Relaxed structures: P63/mmc Hf(0001) on P63mc BeO(10-10)

8 cells of Hf(0001) on 6 of BeO(10-10), with [1-100] along [1-210]; the film is strained by +2.9% and −2.5% in the plane and −0.2% along its normal. The learned potential PET-MAD placed the film on the substrate, for up to three pairs of terminations. DFT then relaxed up to 6 Å on each side of the interface, with the rest of the substrate held and the rest of the film rigid, and the same atoms of each slab alone.

The interface (Be84Hf40O84), relaxed in r2SCAN+rVV10:
208
Lattice="5.3774 0 0 0 13.0987 0 0 0 40.32" pbc="T T F"
O 2.688 2.743 6.721
O 5.376 2.743 6.721
O 2.688 7.109 6.721
O 5.376 7.109 6.721
O 2.688 11.475 6.721
O 5.376 11.475 6.721
Be 2.687 4.226 6.944
Be 5.376 4.226 6.944
Be 2.687 8.592 6.944
Be 5.376 8.592 6.944
Be 2.687 12.959 6.944
Be 5.376 12.959 6.944
O 1.342 0.538 7.421
O 4.031 0.538 7.421
Be 1.344 2.197 7.356
Be 4.032 2.197 7.356
O 1.342 4.905 7.421
O 4.031 4.905 7.421
Be 1.344 6.563 7.356
Be 4.032 6.563 7.356
O 1.342 9.271 7.421
O 4.031 9.271 7.421
Be 1.344 10.929 7.356
Be 4.032 10.929 7.356
O 1.343 2.722 9.014
O 4.032 2.722 9.014
Be 1.344 4.351 9.045
Be 4.033 4.351 9.045
O 1.343 7.088 9.014
O 4.032 7.088 9.014
Be 1.344 8.717 9.045
Be 4.033 8.717 9.045
O 1.343 11.454 9.014
O 4.032 11.454 9.014
Be 1.344 13.084 9.045
Be 4.033 13.084 9.045
O 0 0.537 9.772
O 2.689 0.537 9.772
Be 0 2.193 9.765
Be 2.688 2.193 9.765
O 0 4.903 9.772
O 2.689 4.903 9.772
Be 0 6.559 9.765
Be 2.688 6.559 9.765
O 0 9.27 9.772
O 2.689 9.27 9.772
Be 0 10.925 9.765
Be 2.688 10.925 9.765
Be 0 0 11.327
Be 2.689 0 11.327
O 0 2.716 11.327
O 2.689 2.716 11.327
Be 0 4.366 11.327
Be 2.689 4.366 11.327
O 0 7.082 11.327
O 2.689 7.082 11.327
Be 0 8.732 11.327
Be 2.689 8.732 11.327
O 0 11.448 11.327
O 2.689 11.448 11.327
O 1.344 0.533 12.103
O 4.033 0.533 12.103
Be 1.344 2.183 12.103
Be 4.033 2.183 12.103
O 1.344 4.899 12.103
O 4.033 4.899 12.103
Be 1.344 6.549 12.103
Be 4.033 6.549 12.103
O 1.344 9.265 12.103
O 4.033 9.265 12.103
Be 1.344 10.915 12.103
Be 4.033 10.915 12.103
Be 1.344 0 13.655
Be 4.033 0 13.655
O 1.344 2.716 13.655
O 4.033 2.716 13.655
Be 1.344 4.366 13.655
Be 4.033 4.366 13.655
O 1.344 7.082 13.655
O 4.033 7.082 13.655
Be 1.344 8.732 13.655
Be 4.033 8.732 13.655
O 1.344 11.448 13.655
O 4.033 11.448 13.655
O 0 0.533 14.431
O 2.689 0.533 14.431
Be 0 2.183 14.431
Be 2.689 2.183 14.431
O 0 4.899 14.431
O 2.689 4.899 14.431
Be 0 6.549 14.431
Be 2.689 6.549 14.431
O 0 9.265 14.431
O 2.689 9.265 14.431
Be 0 10.915 14.431
Be 2.689 10.915 14.431
Be 0 0 15.984
Be 2.689 0 15.984
O 0 2.716 15.984
O 2.689 2.716 15.984
Be 0 4.366 15.984
Be 2.689 4.366 15.984
O 0 7.082 15.984
O 2.689 7.082 15.984
Be 0 8.732 15.984
Be 2.689 8.732 15.984
O 0 11.448 15.984
O 2.689 11.448 15.984
O 1.344 0.533 16.76
O 4.033 0.533 16.76
Be 1.344 2.183 16.76
Be 4.033 2.183 16.76
O 1.344 4.899 16.76
O 4.033 4.899 16.76
Be 1.344 6.549 16.76
Be 4.033 6.549 16.76
O 1.344 9.265 16.76
O 4.033 9.265 16.76
Be 1.344 10.915 16.76
Be 4.033 10.915 16.76
Be 1.348 0 18.314
Be 4.03 0.001 18.315
O 1.344 2.719 18.314
O 4.028 2.718 18.315
Be 1.348 4.367 18.322
Be 4.028 4.366 18.323
O 1.341 7.08 18.308
O 4.035 7.079 18.306
Be 1.34 8.734 18.307
Be 4.041 8.734 18.303
O 1.344 11.451 18.31
O 4.035 11.453 18.312
O 2.694 9.28 19.042
O 0.003 0.537 19.07
O 2.687 0.542 19.097
Be 2.684 2.179 19.094
Be 5.374 2.184 19.072
O 0 4.921 19.096
O 2.689 4.887 19.112
Be 2.688 6.531 19.063
Be 5.375 6.562 19.086
O 5.377 9.253 19.087
Be 0 10.898 19.087
Be 2.688 10.93 19.083
O 5.367 2.77 20.617
Be 0.004 4.42 20.649
O 2.69 7.082 20.582
Be 2.705 8.73 20.55
O 0 11.422 20.634
O 2.68 11.481 20.649
Be 0.008 13.057 20.608
Be 2.684 0.02 20.688
O 2.671 2.716 20.682
Be 2.684 4.354 20.716
O 5.363 7.091 20.677
Be 5.372 8.74 20.687
O 1.394 9.245 21.349
O 1.302 0.554 21.411
O 4.08 0.559 21.377
Be 1.293 2.157 21.381
Be 4.041 2.165 21.392
Be 4.005 6.545 21.398
Be 1.349 6.576 21.399
O 3.998 9.278 21.39
Be 1.359 10.865 21.432
Be 4.003 10.904 21.422
O 1.351 4.941 21.479
O 4.033 4.912 21.48
Hf 2.548 8.82 23.293
Hf 5.233 0.643 23.363
Hf 5.274 3.835 23.454
Hf 2.591 5.588 23.585
Hf 2.588 11.995 23.81
Hf 2.595 2.238 23.913
Hf 5.286 7.232 23.905
Hf 5.276 10.486 23.871
Hf 3.501 0.536 26.119
Hf 0.632 2.259 26.077
Hf 3.496 4.019 26.069
Hf 0.781 5.402 26.052
Hf 3.339 7.193 26.095
Hf 0.825 8.867 26.141
Hf 3.411 10.361 26.126
Hf 0.744 12.189 26.119
Hf 5.319 0.625 28.626
Hf 2.63 2.263 28.626
Hf 5.319 3.9 28.626
Hf 2.63 5.537 28.626
Hf 5.319 7.174 28.626
Hf 2.63 8.812 28.626
Hf 5.319 10.449 28.626
Hf 2.63 12.086 28.626
Hf 3.456 0.62 31.182
Hf 0.767 2.257 31.182
Hf 3.456 3.894 31.182
Hf 0.767 5.532 31.182
Hf 3.456 7.169 31.182
Hf 0.767 8.806 31.182
Hf 3.456 10.444 31.182
Hf 0.767 12.081 31.182
Hf 5.315 0.62 33.594
Hf 2.626 2.257 33.594
Hf 5.315 3.895 33.594
Hf 2.626 5.532 33.594
Hf 5.315 7.169 33.594
Hf 2.626 8.807 33.594
Hf 5.315 10.444 33.594
Hf 2.626 12.081 33.594

The strained slab of P63/mmc Hf(0001) alone (Hf40), relaxed in r2SCAN+rVV10:
40
Lattice="5.3774 0 0 0 13.0987 0 0 0 23.04" pbc="T T F"
Hf 5.206 0.619 6.604
Hf 2.517 2.257 6.604
Hf 5.206 3.895 6.604
Hf 2.517 5.531 6.603
Hf 5.206 7.169 6.604
Hf 2.517 8.806 6.604
Hf 5.206 10.444 6.603
Hf 2.517 12.081 6.604
Hf 3.345 0.619 8.958
Hf 0.656 2.257 8.958
Hf 3.345 3.894 8.958
Hf 0.657 5.532 8.958
Hf 3.345 7.168 8.958
Hf 0.656 8.806 8.958
Hf 3.346 10.444 8.958
Hf 0.657 12.08 8.958
Hf 5.235 0.62 11.52
Hf 2.546 2.258 11.52
Hf 5.235 3.895 11.52
Hf 2.546 5.532 11.52
Hf 5.235 7.17 11.52
Hf 2.546 8.807 11.52
Hf 5.235 10.444 11.52
Hf 2.546 12.082 11.52
Hf 3.372 0.615 14.076
Hf 0.684 2.252 14.076
Hf 3.372 3.889 14.076
Hf 0.684 5.527 14.076
Hf 3.372 7.164 14.076
Hf 0.684 8.801 14.076
Hf 3.372 10.439 14.076
Hf 0.684 12.076 14.076
Hf 5.231 0.615 16.488
Hf 2.542 2.252 16.488
Hf 5.231 3.89 16.488
Hf 2.542 5.527 16.488
Hf 5.231 7.164 16.488
Hf 2.542 8.802 16.488
Hf 5.231 10.439 16.488
Hf 2.542 12.076 16.488
